Relaxed surfaces of GeCu6 (R-3)

Miller indices refer to the conventional cell with roughly a = 6.8 Å, c = 6.3 Å. A slab's termination, or an adsorbate's site, needn't be the most stable one. Unless it was free, the lattice is the bulk crystal's, which may come from another functional.

A (0001) slab with F added as an adsorbate (Cu30FGe5), relaxed in r2SCAN with the first 21 atoms held:
36
Lattice="6.7743 0 0 3.3872 5.8667 0 0 0 22.5805" pbc="T T F"
Ge 0 0 5.695
Cu 4.372 0.86 5.886
Cu 1.946 1.651 5.886
Cu 6.304 2.502 5.871
Cu 3.844 3.356 5.886
Cu 8.23 4.209 5.871
Cu 5.788 5.023 5.871
Cu 2.918 0.564 7.934
Cu 4.826 2.245 7.934
Cu 2.417 3.057 7.934
Ge 6.774 3.911 7.919
Cu 7.238 1.362 7.969
Cu 4.335 4.784 7.969
Cu 8.75 5.587 7.969
Cu 1.448 0.28 10.049
Cu 5.808 1.114 10.049
Ge 3.387 1.956 10.04
Cu 7.741 2.797 10.031
Cu 5.326 3.631 10.031
Cu 2.905 4.473 10.049
Cu 7.256 5.305 10.031
Cu 4.368 0.835 12.145
Cu 1.974 1.689 12.15
Cu 6.309 2.551 12.07
Cu 5.795 4.992 12.109
Cu 3.854 3.354 12.158
Cu 8.191 4.198 12.159
Ge 3.39 5.863 12.154
Cu 7.268 1.444 14.148
Cu 4.861 2.239 14.145
Cu 2.948 0.55 14.181
Cu 2.417 2.972 14.244
Cu 4.459 4.786 14.25
Ge 6.746 3.906 14.321
Cu 8.674 5.644 14.258
F 2.971 4.431 15.577

A (0001) slab with F added as an adsorbate (Cu30FGe5), relaxed in r2SCAN with the first 21 atoms held:
36
Lattice="6.7743 0 0 3.3872 5.8667 0 0 0 22.5805" pbc="T T F"
Ge 0 0 5.695
Cu 4.372 0.86 5.886
Cu 1.946 1.651 5.886
Cu 6.304 2.502 5.871
Cu 3.844 3.356 5.886
Cu 8.23 4.209 5.871
Cu 5.788 5.023 5.871
Cu 2.918 0.564 7.934
Cu 4.826 2.245 7.934
Cu 2.417 3.057 7.934
Ge 6.774 3.911 7.919
Cu 7.238 1.362 7.969
Cu 4.335 4.784 7.969
Cu 8.75 5.587 7.969
Cu 1.448 0.28 10.049
Cu 5.808 1.114 10.049
Ge 3.387 1.956 10.04
Cu 7.741 2.797 10.031
Cu 5.326 3.631 10.031
Cu 2.905 4.473 10.049
Cu 7.256 5.305 10.031
Cu 4.346 0.877 12.142
Cu 6.285 2.55 12.118
Cu 8.195 4.198 12.115
Cu 5.81 4.99 12.118
Cu 1.948 1.696 12.152
Cu 3.852 3.352 12.169
Ge 3.414 5.857 12.157
Cu 2.918 0.549 14.162
Cu 7.234 1.439 14.196
Cu 4.859 2.249 14.228
Cu 2.347 3.044 14.227
Cu 8.698 5.635 14.162
Ge 6.815 3.958 14.332
Cu 4.376 4.842 14.27
F 3.774 3.409 15.624

A (0001) slab with F added as an adsorbate (Cu30FGe5), relaxed in r2SCAN with the first 21 atoms held:
36
Lattice="6.7743 0 0 3.3872 5.8667 0 0 0 22.5805" pbc="T T F"
Ge 0 0 5.695
Cu 4.372 0.86 5.886
Cu 1.946 1.651 5.886
Cu 6.304 2.502 5.871
Cu 3.844 3.356 5.886
Cu 8.23 4.209 5.871
Cu 5.788 5.023 5.871
Cu 2.918 0.564 7.934
Cu 4.826 2.245 7.934
Cu 2.417 3.057 7.934
Ge 6.774 3.911 7.919
Cu 7.238 1.362 7.969
Cu 4.335 4.784 7.969
Cu 8.75 5.587 7.969
Cu 1.448 0.28 10.049
Cu 5.808 1.114 10.049
Ge 3.387 1.956 10.04
Cu 7.741 2.797 10.031
Cu 5.326 3.631 10.031
Cu 2.905 4.473 10.049
Cu 7.256 5.305 10.031
Ge 0 0 12.139
Cu 4.368 0.85 12.139
Cu 1.939 1.659 12.139
Cu 6.328 2.534 12.124
Cu 3.854 3.358 12.139
Cu 8.19 4.213 12.124
Cu 5.805 4.986 12.124
Cu 2.946 0.568 14.156
Cu 7.26 1.469 14.24
Cu 4.809 2.267 14.156
Cu 2.406 3.031 14.156
Cu 4.416 4.711 14.24
Cu 8.646 5.553 14.24
Ge 6.774 3.911 14.364
F 0 0 15.608

A (0001) slab with F added as an adsorbate (Cu30FGe5), relaxed in r2SCAN with the first 21 atoms held:
36
Lattice="6.7743 0 0 3.3872 5.8667 0 0 0 22.5805" pbc="T T F"
Ge 0 0 5.695
Cu 4.372 0.86 5.886
Cu 1.946 1.651 5.886
Cu 6.304 2.502 5.871
Cu 3.844 3.356 5.886
Cu 8.23 4.209 5.871
Cu 5.788 5.023 5.871
Cu 2.918 0.564 7.934
Cu 4.826 2.245 7.934
Cu 2.417 3.057 7.934
Ge 6.774 3.911 7.919
Cu 7.238 1.362 7.969
Cu 4.335 4.784 7.969
Cu 8.75 5.587 7.969
Cu 1.448 0.28 10.049
Cu 5.808 1.114 10.049
Ge 3.387 1.956 10.04
Cu 7.741 2.797 10.031
Cu 5.326 3.631 10.031
Cu 2.905 4.473 10.049
Cu 7.256 5.305 10.031
Cu 6.308 2.542 12.094
Cu 8.193 4.192 12.094
Cu 5.822 4.999 12.094
Ge 0 0 12.187
Cu 4.352 0.847 12.151
Cu 1.945 1.674 12.151
Cu 3.865 3.345 12.151
Cu 2.926 0.525 14.18
Cu 7.239 1.444 14.21
Cu 4.857 2.271 14.18
Cu 2.379 3.07 14.18
Cu 4.405 4.742 14.21
Cu 8.678 5.547 14.21
Ge 6.774 3.911 14.905
F 6.774 3.911 16.671

A (21-31) slab with F added as an adsorbate (Cu60FGe10), relaxed in r2SCAN with the first 42 atoms held:
71
Lattice="8.8812 0 0 2.1798 8.9966 0 0 0 22.541" pbc="T T F"
Ge 0.008 0.012 5.709
Ge 4.448 0.012 5.709
Cu 2.22 1.273 5.83
Cu 6.661 1.273 5.83
Cu 4.424 2.555 5.858
Cu 8.865 2.555 5.858
Cu 2.205 3.857 5.866
Cu 6.646 3.857 5.866
Cu 4.417 5.135 5.883
Cu 8.858 5.135 5.883
Cu 2.2 6.435 5.87
Cu 6.641 6.435 5.87
Cu 4.421 7.701 5.875
Cu 8.862 7.701 5.875
Cu 2.984 0.005 7.928
Cu 7.425 0.005 7.928
Cu 0.76 1.246 7.936
Cu 5.2 1.246 7.936
Cu 2.958 2.54 7.939
Cu 7.398 2.54 7.939
Ge 5.161 3.826 7.95
Ge 9.602 3.826 7.95
Cu 2.933 5.152 7.922
Cu 7.373 5.152 7.922
Cu 5.137 6.425 7.935
Cu 9.577 6.425 7.935
Cu 2.926 7.718 7.914
Cu 7.367 7.718 7.914
Cu 3.694 1.281 10.019
Cu 8.135 1.281 10.019
Cu 1.486 2.532 10.012
Cu 5.927 2.532 10.012
Cu 3.681 3.868 10.029
Cu 8.122 3.868 10.029
Cu 1.473 5.119 10.022
Cu 5.914 5.119 10.022
Cu 3.662 6.409 10.02
Cu 8.103 6.409 10.02
Ge 5.894 7.698 10.02
Ge 10.334 7.698 10.02
Cu 3.685 8.987 10.021
Cu 8.125 8.987 10.021
Cu 2.243 1.243 12.143
Cu 6.658 1.247 12.146
Ge 4.437 2.553 12.107
Ge 8.887 2.577 12.073
Cu 2.219 3.839 12.127
Cu 6.655 3.861 12.086
Cu 4.403 5.162 12.092
Cu 8.845 5.158 12.1
Cu 2.179 6.389 12.096
Cu 6.621 6.391 12.099
Cu 8.864 7.679 12.111
Cu 2.213 8.967 12.086
Cu 6.645 8.975 12.127
Cu 4.426 7.687 12.151
Cu 0.704 1.264 14.119
Cu 5.21 3.876 14.131
Cu 7.397 7.646 14.126
Cu 5.297 1.252 14.207
Cu 2.905 2.644 14.222
Cu 7.422 2.566 14.169
Cu 9.607 3.865 14.176
Cu 7.398 5.121 14.219
Cu 2.95 5.156 14.198
Cu 2.895 7.686 14.153
Cu 5.095 8.866 14.219
Cu 9.604 8.943 14.163
Ge 5.165 6.36 14.332
Ge 9.607 6.379 14.335
F 3.715 1.256 15.5

A (21-31) slab with F added as an adsorbate (Cu60FGe10), relaxed in r2SCAN with the first 42 atoms held:
71
Lattice="8.8812 0 0 2.1798 8.9966 0 0 0 22.541" pbc="T T F"
Ge 0.008 0.012 5.709
Ge 4.448 0.012 5.709
Cu 2.22 1.273 5.83
Cu 6.661 1.273 5.83
Cu 4.424 2.555 5.858
Cu 8.865 2.555 5.858
Cu 2.205 3.857 5.866
Cu 6.646 3.857 5.866
Cu 4.417 5.135 5.883
Cu 8.858 5.135 5.883
Cu 2.2 6.435 5.87
Cu 6.641 6.435 5.87
Cu 4.421 7.701 5.875
Cu 8.862 7.701 5.875
Cu 2.984 0.005 7.928
Cu 7.425 0.005 7.928
Cu 0.76 1.246 7.936
Cu 5.2 1.246 7.936
Cu 2.958 2.54 7.939
Cu 7.398 2.54 7.939
Ge 5.161 3.826 7.95
Ge 9.602 3.826 7.95
Cu 2.933 5.152 7.922
Cu 7.373 5.152 7.922
Cu 5.137 6.425 7.935
Cu 9.577 6.425 7.935
Cu 2.926 7.718 7.914
Cu 7.367 7.718 7.914
Cu 3.694 1.281 10.019
Cu 8.135 1.281 10.019
Cu 1.486 2.532 10.012
Cu 5.927 2.532 10.012
Cu 3.681 3.868 10.029
Cu 8.122 3.868 10.029
Cu 1.473 5.119 10.022
Cu 5.914 5.119 10.022
Cu 3.662 6.409 10.02
Cu 8.103 6.409 10.02
Ge 5.894 7.698 10.02
Ge 10.334 7.698 10.02
Cu 3.685 8.987 10.021
Cu 8.125 8.987 10.021
Cu 6.662 1.243 12.142
Cu 2.248 1.26 12.143
Ge 4.447 2.57 12.09
Ge 8.883 2.575 12.062
Cu 2.22 3.843 12.126
Cu 6.633 3.857 12.122
Cu 4.412 5.139 12.13
Cu 8.848 5.151 12.094
Cu 2.183 6.393 12.096
Cu 6.627 6.402 12.095
Cu 4.42 7.665 12.106
Cu 8.868 7.67 12.116
Cu 2.217 8.97 12.091
Cu 6.657 8.985 12.126
Cu 0.746 1.251 14.146
Cu 7.457 2.541 14.143
Cu 5.126 8.912 14.142
Cu 5.241 1.188 14.206
Cu 2.895 2.543 14.225
Cu 5.227 3.911 14.238
Cu 9.621 3.851 14.173
Cu 7.415 5.132 14.199
Cu 2.925 5.171 14.186
Cu 2.92 7.696 14.153
Cu 7.377 7.669 14.15
Cu 9.611 8.938 14.162
Ge 5.172 6.393 14.324
Ge 9.597 6.378 14.336
F 4.468 2.52 15.563

A (21-31) slab with F added as an adsorbate (Cu60FGe10), relaxed in r2SCAN with the first 42 atoms held:
71
Lattice="8.8812 0 0 2.1798 8.9966 0 0 0 22.541" pbc="T T F"
Ge 0.008 0.012 5.709
Ge 4.448 0.012 5.709
Cu 2.22 1.273 5.83
Cu 6.661 1.273 5.83
Cu 4.424 2.555 5.858
Cu 8.865 2.555 5.858
Cu 2.205 3.857 5.866
Cu 6.646 3.857 5.866
Cu 4.417 5.135 5.883
Cu 8.858 5.135 5.883
Cu 2.2 6.435 5.87
Cu 6.641 6.435 5.87
Cu 4.421 7.701 5.875
Cu 8.862 7.701 5.875
Cu 2.984 0.005 7.928
Cu 7.425 0.005 7.928
Cu 0.76 1.246 7.936
Cu 5.2 1.246 7.936
Cu 2.958 2.54 7.939
Cu 7.398 2.54 7.939
Ge 5.161 3.826 7.95
Ge 9.602 3.826 7.95
Cu 2.933 5.152 7.922
Cu 7.373 5.152 7.922
Cu 5.137 6.425 7.935
Cu 9.577 6.425 7.935
Cu 2.926 7.718 7.914
Cu 7.367 7.718 7.914
Cu 3.694 1.281 10.019
Cu 8.135 1.281 10.019
Cu 1.486 2.532 10.012
Cu 5.927 2.532 10.012
Cu 3.681 3.868 10.029
Cu 8.122 3.868 10.029
Cu 1.473 5.119 10.022
Cu 5.914 5.119 10.022
Cu 3.662 6.409 10.02
Cu 8.103 6.409 10.02
Ge 5.894 7.698 10.02
Ge 10.334 7.698 10.02
Cu 3.685 8.987 10.021
Cu 8.125 8.987 10.021
Cu 6.667 1.244 12.099
Ge 8.895 2.543 12.123
Ge 4.403 2.571 12.127
Cu 2.2 3.844 12.114
Cu 6.64 3.847 12.095
Cu 4.404 5.158 12.092
Cu 8.832 5.156 12.085
Cu 2.172 6.383 12.089
Cu 6.622 6.381 12.1
Cu 4.422 7.677 12.145
Cu 8.859 7.672 12.112
Cu 2.215 8.974 12.112
Cu 6.637 8.967 12.114
Cu 2.233 1.233 12.152
Cu 5.227 1.267 14.13
Cu 9.583 3.895 14.146
Cu 2.89 7.655 14.132
Cu 7.385 7.679 14.149
Cu 0.672 1.266 14.202
Cu 2.984 2.612 14.229
Cu 7.383 2.562 14.17
Cu 5.189 3.849 14.185
Cu 2.94 5.137 14.199
Cu 7.372 5.135 14.216
Cu 5.185 8.874 14.213
Cu 9.572 8.955 14.159
Ge 5.155 6.354 14.323
Ge 9.588 6.387 14.335
F 2.219 1.247 15.561

A (21-31) slab with F added as an adsorbate (Cu60FGe10), relaxed in r2SCAN with the first 42 atoms held:
71
Lattice="8.8812 0 0 2.1798 8.9966 0 0 0 22.541" pbc="T T F"
Ge 0.008 0.012 5.709
Ge 4.448 0.012 5.709
Cu 2.22 1.273 5.83
Cu 6.661 1.273 5.83
Cu 4.424 2.555 5.858
Cu 8.865 2.555 5.858
Cu 2.205 3.857 5.866
Cu 6.646 3.857 5.866
Cu 4.417 5.135 5.883
Cu 8.858 5.135 5.883
Cu 2.2 6.435 5.87
Cu 6.641 6.435 5.87
Cu 4.421 7.701 5.875
Cu 8.862 7.701 5.875
Cu 2.984 0.005 7.928
Cu 7.425 0.005 7.928
Cu 0.76 1.246 7.936
Cu 5.2 1.246 7.936
Cu 2.958 2.54 7.939
Cu 7.398 2.54 7.939
Ge 5.161 3.826 7.95
Ge 9.602 3.826 7.95
Cu 2.933 5.152 7.922
Cu 7.373 5.152 7.922
Cu 5.137 6.425 7.935
Cu 9.577 6.425 7.935
Cu 2.926 7.718 7.914
Cu 7.367 7.718 7.914
Cu 3.694 1.281 10.019
Cu 8.135 1.281 10.019
Cu 1.486 2.532 10.012
Cu 5.927 2.532 10.012
Cu 3.681 3.868 10.029
Cu 8.122 3.868 10.029
Cu 1.473 5.119 10.022
Cu 5.914 5.119 10.022
Cu 3.662 6.409 10.02
Cu 8.103 6.409 10.02
Ge 5.894 7.698 10.02
Ge 10.334 7.698 10.02
Cu 3.685 8.987 10.021
Cu 8.125 8.987 10.021
Cu 2.235 1.242 12.131
Cu 6.672 1.24 12.117
Ge 4.448 2.568 12.104
Ge 8.881 2.568 12.1
Cu 2.205 3.858 12.106
Cu 6.639 3.864 12.101
Cu 4.4 5.145 12.085
Cu 8.837 5.15 12.113
Cu 2.184 6.393 12.108
Cu 6.624 6.392 12.086
Cu 4.411 7.672 12.116
Cu 8.852 7.672 12.133
Cu 2.206 8.964 12.11
Cu 6.641 8.956 12.102
Cu 5.18 1.261 14.143
Cu 0.747 1.268 14.157
Cu 2.957 2.551 14.179
Cu 7.383 2.551 14.168
Cu 5.171 3.885 14.186
Cu 9.62 3.855 14.183
Cu 2.977 5.146 14.201
Cu 7.352 5.15 14.205
Cu 2.949 7.681 14.157
Cu 7.324 7.673 14.155
Cu 5.136 8.924 14.166
Cu 9.579 8.958 14.169
Ge 9.596 6.387 14.319
Ge 5.157 6.373 14.847
F 5.109 6.449 16.619
